Relaxed structures: AlAs0.6875Sb0.3125/Al0.125Ga0.875As on In0.6875Ga0.3125P(001)

Each layer is strained to the substrate's lattice, and an alloy is one quasirandom cell.

Bulk Al0.125Ga0.875As, strained in its (001) plane (Al0.125Ga0.875As), relaxed in r2SCAN+rVV10:
{"group": "C2", "cell": {"a": 11.488, "b": 11.488, "c": 11.135, "beta": 90.0}, "sites": [["Al", "4c", 0.125, 0.8748, 0.875], ["As", "2a", 0, 0.25, 0], ["As", "2a", 0, 0.7501, 0], ["As", "2b", 0, 0.2502, 0.5], ["As", "2b", 0, 0.75, 0.5], ["As", "4c", 0.0001, 0.9999, 0.7501], ["As", "4c", 0.0001, 0.4999, 0.2501], ["As", "4c", 0.2499, 0.4999, 0.4999], ["As", "4c", 0.2499, 0, 0.9999], ["As", "4c", 0.25, 0.2501, 0.25], ["As", "4c", 0.25, 0.25, 0.75], ["Ga", "4c", 0.1249, 0.1251, 0.6249], ["Ga", "4c", 0.1249, 0.3751, 0.8749], ["Ga", "4c", 0.1249, 0.3749, 0.3751], ["Ga", "4c", 0.1249, 0.6249, 0.125], ["Ga", "4c", 0.1251, 0.8751, 0.3751], ["Ga", "4c", 0.1251, 0.1251, 0.1252], ["Ga", "4c", 0.1251, 0.6249, 0.625]]}

A superlattice of the two layers (28 Al, 42 As, 20 Ga and 6 Sb atoms), relaxed in r2SCAN:
96
Lattice="8.1232 0 0 0 8.1232 0 0 0 34.375" pbc="T T T"
Al 3.968 0 0.748
Al 0.091 0 0.754
Al 0.007 4.066 0.864
Al 4.055 4.064 0.859
As 2.034 8.119 2.239
As 2.034 4.07 2.281
As 6.089 4.069 2.283
Sb 6.088 8.118 2.269
Al 2.032 2.015 3.659
Al 2.041 6.113 3.681
Al 6.09 2.125 3.777
Al 6.083 6.001 3.798
As 0.037 2.026 5.114
As 4.023 2.026 5.122
As 0.038 6.102 5.126
As 4.024 6.1 5.172
Al 3.95 4.038 6.527
Al 0.105 4.06 6.489
Al 0.011 0.007 6.553
Al 4.054 0.029 6.588
As 2.014 0.025 8.001
As 6.113 0.039 7.99
As 2.008 4.033 8.001
Sb 6.107 4.043 8.019
Al 2.025 6.079 9.354
Al 1.945 2.041 9.459
Al 6.093 6.217 9.472
Al 6.203 1.928 9.576
As 0.053 2.034 11.045
Sb 4.033 2.028 11.046
Sb 0.04 6.092 11.046
Sb 4.018 6.086 11.046
Al 0.131 0.101 12.55
Al 0.006 3.965 12.601
Al 4.065 4.052 12.703
Al 3.916 8.121 12.659
As 1.991 0.018 14.145
Sb 6.114 0.011 14.069
As 2.009 4.04 14.074
As 6.121 4.035 14.073
Al 2.025 2.052 15.539
Al 2.003 6.067 15.501
Al 6.095 2.122 15.605
Al 6.12 5.988 15.566
As 4.045 6.064 16.911
As 0.015 2.05 16.973
As 4.044 2.053 16.96
As 0.017 6.066 16.963
Ga 4.06 8.107 18.328
Al 8.122 8.117 18.344
Ga 0.021 4.062 18.393
Ga 4.039 4.071 18.374
As 2.032 8.116 19.745
As 6.089 8.118 19.742
As 2.036 4.064 19.798
As 6.086 4.062 19.762
Ga 2.037 2.017 21.168
Al 6.086 2.024 21.152
Ga 2.034 6.102 21.174
Ga 6.089 6.094 21.158
As 4.066 2.026 22.564
As 8.118 2.025 22.554
As 4.064 6.095 22.569
As 8.12 6.096 22.564
Ga -0.001 0.001 23.966
Ga 4.061 0 23.971
Ga 0.001 4.058 23.96
Ga 4.06 4.06 23.964
As 2.029 0 25.368
As 6.093 0 25.366
As 2.03 4.061 25.366
As 6.092 4.06 25.364
Ga 2.03 2.031 26.77
Ga 6.093 2.029 26.765
Ga 2.029 6.091 26.769
Ga 6.093 6.093 26.764
As 4.065 2.027 28.17
As 8.119 2.024 28.172
As 4.064 6.098 28.167
As 8.12 6.099 28.171
Ga 4.072 4.064 29.56
Ga 8.111 4.063 29.557
Ga 4.061 8.122 29.584
Al 8.121 8.122 29.582
As 2.03 4.062 30.933
As 2.028 0 30.985
As 6.094 0.003 30.991
As 6.092 4.059 30.979
Al 6.09 2.035 32.394
Ga 2.033 2.061 32.36
Ga 2.031 6.062 32.357
Ga 6.092 6.087 32.387
As 0.014 2.06 33.786
As 4.047 2.061 33.783
As 0.017 6.067 33.783
As 4.044 6.065 33.781
